Relaxed crystal structures

KPd2Sb2 (I4/mmm), relaxed in r2SCAN:
{"group": "I4/mmm", "cell": {"a": 4.667, "c": 22.107}, "sites": [["K", "4e", 0, 0, 0.1193], ["Pd", "4c", 0, 0.5, 0], ["Pd", "4e", 0, 0, 0.3105], ["Sb", "4d", 0, 0.5, 0.25], ["Sb", "4e", 0, 0, 0.4337]]}

K2MgPd2 (P4/nmm), relaxed in r2SCAN:
{"group": "P4/nmm", "origin": 2, "cell": {"a": 4.119, "c": 20.612}, "sites": [["Mg", "2c", 0.25, 0.25, -0.0002], ["Pd", "4f", 0.75, 0.25, 0.0833], ["K", "2c", 0.25, 0.25, 0.2049], ["K", "2c", 0.25, 0.25, 0.5944]]}

K2MgPd2 (P4/nmm), relaxed in PBEsol:
{"group": "P4/nmm", "origin": 2, "cell": {"a": 4.061, "c": 20.219}, "sites": [["Mg", "2c", 0.25, 0.25, -0.0001], ["Pd", "4f", 0.75, 0.25, 0.0864], ["K", "2c", 0.25, 0.25, 0.2094], ["K", "2c", 0.25, 0.25, 0.5931]]}

K2ZrPd2 (P4/nmm), relaxed in r2SCAN:
{"group": "P4/nmm", "origin": 2, "cell": {"a": 4.578, "c": 19.266}, "sites": [["Zr", "2c", 0.25, 0.25, -0.0013], ["Pd", "4f", 0.75, 0.25, 0.0809], ["K", "2c", 0.25, 0.25, 0.2102], ["K", "2c", 0.25, 0.25, 0.5918]]}

K2MgPd2 (P-1), relaxed in r2SCAN:
{"group": "P-1", "cell": {"a": 4.866, "b": 4.681, "c": 60.462, "alpha": 91.72, "beta": 86.04, "gamma": 118.82}, "sites": [["Mg", "2i", -0.0136, 0.8116, 0.019], ["Pd", "2i", 0.3091, 0.4733, 0.0191], ["Pd", "2i", 0.6568, 0.1477, 0.0191], ["Mg", "2i", 0.9421, 1.4292, 0.0574], ["Pd", "2i", 0.6274, 0.7742, 0.0567], ["Pd", "2i", 0.2775, 0.1043, 0.0576], ["Mg", "2i", 0.9157, 1.037, 0.0964], ["Pd", "2i", 0.2439, 0.7068, 0.0933], ["Pd", "2i", 0.5873, 0.3812, 0.0965], ["K", "2i", 0.2628, 0.7329, 0.1429], ["K", "2i", 0.5775, 0.4187, 0.2103], ["K", "2i", 0.8945, 0.104, 0.2745], ["K", "2i", 0.2106, 0.7889, 0.339], ["K", "2i", 0.5265, 0.4735, 0.4034], ["K", "2i", 0.8422, 0.1578, 0.4678]]}

KLi2Pd2 (P4/nmm), relaxed in r2SCAN:
{"group": "P4/nmm", "origin": 2, "cell": {"a": 4.248, "c": 25.75}, "sites": [["Li", "2c", 0.25, 0.25, 0.0002], ["Pd", "4f", 0.75, 0.25, 0.0561], ["Li", "2c", 0.25, 0.25, 0.1143], ["Li", "2c", 0.25, 0.25, 0.8883], ["Pd", "4f", 0.75, 0.25, 0.1699], ["Li", "2c", 0.25, 0.25, 0.7813], ["K", "2c", 0.25, 0.25, 0.2743], ["K", "2c", 0.25, 0.25, 0.5744]]}

K2MgPd2 (P4/nmm), relaxed in r2SCAN:
{"group": "P4/nmm", "origin": 2, "cell": {"a": 4.237, "c": 61.011}, "sites": [["Pd", "2a", 0.75, 0.25, 0], ["Mg", "2c", 0.25, 0.25, 0.0279], ["Pd", "2c", 0.25, 0.25, 0.9714], ["Pd", "4f", 0.75, 0.25, 0.0571], ["Mg", "2c", 0.25, 0.25, 0.0846], ["Mg", "2c", 0.25, 0.25, 0.9153], ["Pd", "4f", 0.75, 0.25, 0.1112], ["K", "2c", 0.25, 0.25, 0.1519], ["K", "2c", 0.25, 0.25, 0.781], ["K", "2c", 0.25, 0.25, 0.2814], ["K", "2c", 0.25, 0.25, 0.6562], ["K", "2c", 0.25, 0.25, 0.4064], ["K", "2c", 0.25, 0.25, 0.5313]]}

K2Pd2In (P4/nmm), relaxed in r2SCAN:
{"group": "P4/nmm", "origin": 2, "cell": {"a": 4.53, "c": 57.876}, "sites": [["Pd", "2a", 0.75, 0.25, 0], ["In", "2c", 0.25, 0.25, 0.0261], ["Pd", "2c", 0.25, 0.25, 0.9725], ["Pd", "4f", 0.75, 0.25, 0.0549], ["In", "2c", 0.25, 0.25, 0.084], ["In", "2c", 0.25, 0.25, 0.9169], ["Pd", "4f", 0.75, 0.25, 0.1093], ["K", "2c", 0.25, 0.25, 0.1515], ["K", "2c", 0.25, 0.25, 0.7814], ["K", "2c", 0.25, 0.25, 0.2807], ["K", "2c", 0.25, 0.25, 0.6568], ["K", "2c", 0.25, 0.25, 0.4059], ["K", "2c", 0.25, 0.25, 0.5314]]}

K2Pd2In (P4/nmm), relaxed in r2SCAN:
{"group": "P4/nmm", "origin": 2, "cell": {"a": 4.621, "c": 93.821}, "sites": [["In", "2c", 0.25, 0.25, -0.001], ["Pd", "4f", 0.75, 0.25, 0.0163], ["In", "2c", 0.25, 0.25, 0.0337], ["Pd", "2c", 0.25, 0.25, 0.9672], ["Pd", "4f", 0.75, 0.25, 0.049], ["In", "2c", 0.25, 0.25, 0.9355], ["Pd", "2c", 0.25, 0.25, 0.0655], ["Pd", "4f", 0.75, 0.25, 0.0816], ["In", "2c", 0.25, 0.25, 0.9008], ["In", "2c", 0.25, 0.25, 0.0985], ["Pd", "4f", 0.75, 0.25, 0.114], ["K", "2c", 0.25, 0.25, 0.8603], ["K", "2c", 0.25, 0.25, 0.1798], ["K", "2c", 0.25, 0.25, 0.7828], ["K", "2c", 0.25, 0.25, 0.255], ["K", "2c", 0.25, 0.25, 0.7072], ["K", "2c", 0.25, 0.25, 0.3305], ["K", "2c", 0.25, 0.25, 0.6318], ["K", "2c", 0.25, 0.25, 0.4058], ["K", "2c", 0.25, 0.25, 0.5565], ["K", "2c", 0.25, 0.25, 0.4812]]}

K2Pd2In (P21/m), relaxed in r2SCAN:
{"group": "P2_1/m", "cell": {"a": 5.562, "b": 4.366, "c": 78.72, "beta": 88.68}, "sites": [["Pd", "2e", 0.8302, 0.25, 0.0071], ["Pd", "2e", 0.3152, 0.25, 0.0449], ["Pd", "2e", 0.6434, 0.75, 0.0588], ["Pd", "2e", 0.1275, 0.75, 0.0979], ["Pd", "2e", 0.7985, 0.25, 0.1101], ["In", "2e", 0.3133, 0.25, 0.0105], ["In", "2e", 0.8015, 0.25, 0.0413], ["In", "2e", 0.1582, 0.75, 0.063], ["In", "2e", 0.6488, 0.75, 0.0927], ["In", "2e", 0.2859, 0.25, 0.1155], ["Pd", "2e", 0.5461, 0.75, 0.0236], ["Pd", "2e", 0.0457, 0.75, 0.0284], ["Pd", "2e", 0.9108, 0.25, 0.0754], ["Pd", "2e", 0.4065, 0.25, 0.0804], ["Pd", "2e", 0.5149, 0.75, 0.1259], ["K", "2e", 0.8554, 0.25, 0.1476], ["K", "2e", 0.3544, 0.75, 0.1711], ["K", "2e", 0.8431, 0.25, 0.211], ["K", "2e", 0.3305, 0.75, 0.2501], ["K", "2e", 0.8182, 0.25, 0.2886], ["K", "2e", 0.3058, 0.75, 0.3272], ["K", "2e", 0.7935, 0.25, 0.3656], ["K", "2e", 0.2811, 0.75, 0.4041], ["K", "2e", 0.7687, 0.25, 0.4425], ["K", "2e", 0.2562, 0.75, 0.4808]]}

K2MgPd2 (P21/m), relaxed in r2SCAN:
{"group": "P2_1/m", "cell": {"a": 5.379, "b": 4.282, "c": 82.094, "beta": 88.14}, "sites": [["Pd", "2e", 0.8294, 0.25, 0.0068], ["Pd", "2e", 0.3116, 0.25, 0.0416], ["Pd", "2e", 0.6443, 0.75, 0.055], ["Pd", "2e", 0.1262, 0.75, 0.0917], ["Pd", "2e", 0.7995, 0.25, 0.1035], ["Mg", "2e", 0.3187, 0.25, 0.0095], ["Mg", "2e", 0.8058, 0.25, 0.039], ["Mg", "2e", 0.1528, 0.75, 0.0588], ["Mg", "2e", 0.6418, 0.75, 0.0868], ["Mg", "2e", 0.305, 0.25, 0.1062], ["Pd", "2e", 0.5407, 0.75, 0.0224], ["Pd", "2e", 0.0398, 0.75, 0.0261], ["Pd", "2e", 0.9204, 0.25, 0.0711], ["Pd", "2e", 0.4173, 0.25, 0.0742], ["Pd", "2e", 0.5331, 0.75, 0.1184], ["K", "2e", 0.9113, 0.25, 0.1388], ["K", "2e", 0.4082, 0.75, 0.1664], ["K", "2e", 0.8906, 0.25, 0.2052], ["K", "2e", 0.372, 0.75, 0.2448], ["K", "2e", 0.8532, 0.25, 0.2842], ["K", "2e", 0.3345, 0.75, 0.3234], ["K", "2e", 0.8157, 0.25, 0.3627], ["K", "2e", 0.297, 0.75, 0.402], ["K", "2e", 0.7782, 0.25, 0.4412], ["K", "2e", 0.2594, 0.75, 0.4804]]}

K2MgPd2 (P4/nmm), relaxed in r2SCAN:
{"group": "P4/nmm", "origin": 2, "cell": {"a": 4.315, "c": 100.456}, "sites": [["Mg", "2c", 0.25, 0.25, -0.0002], ["Pd", "4f", 0.75, 0.25, 0.0159], ["Mg", "2c", 0.25, 0.25, 0.0332], ["Pd", "2c", 0.25, 0.25, 0.9674], ["Pd", "4f", 0.75, 0.25, 0.0492], ["Mg", "2c", 0.25, 0.25, 0.9345], ["Pd", "2c", 0.25, 0.25, 0.066], ["Pd", "4f", 0.75, 0.25, 0.0826], ["Mg", "2c", 0.25, 0.25, 0.9011], ["Mg", "2c", 0.25, 0.25, 0.0989], ["Pd", "4f", 0.75, 0.25, 0.1144], ["K", "2c", 0.25, 0.25, 0.8611], ["K", "2c", 0.25, 0.25, 0.1792], ["K", "2c", 0.25, 0.25, 0.7832], ["K", "2c", 0.25, 0.25, 0.2547], ["K", "2c", 0.25, 0.25, 0.7076], ["K", "2c", 0.25, 0.25, 0.3302], ["K", "2c", 0.25, 0.25, 0.6321], ["K", "2c", 0.25, 0.25, 0.4057], ["K", "2c", 0.25, 0.25, 0.5566], ["K", "2c", 0.25, 0.25, 0.4811]]}
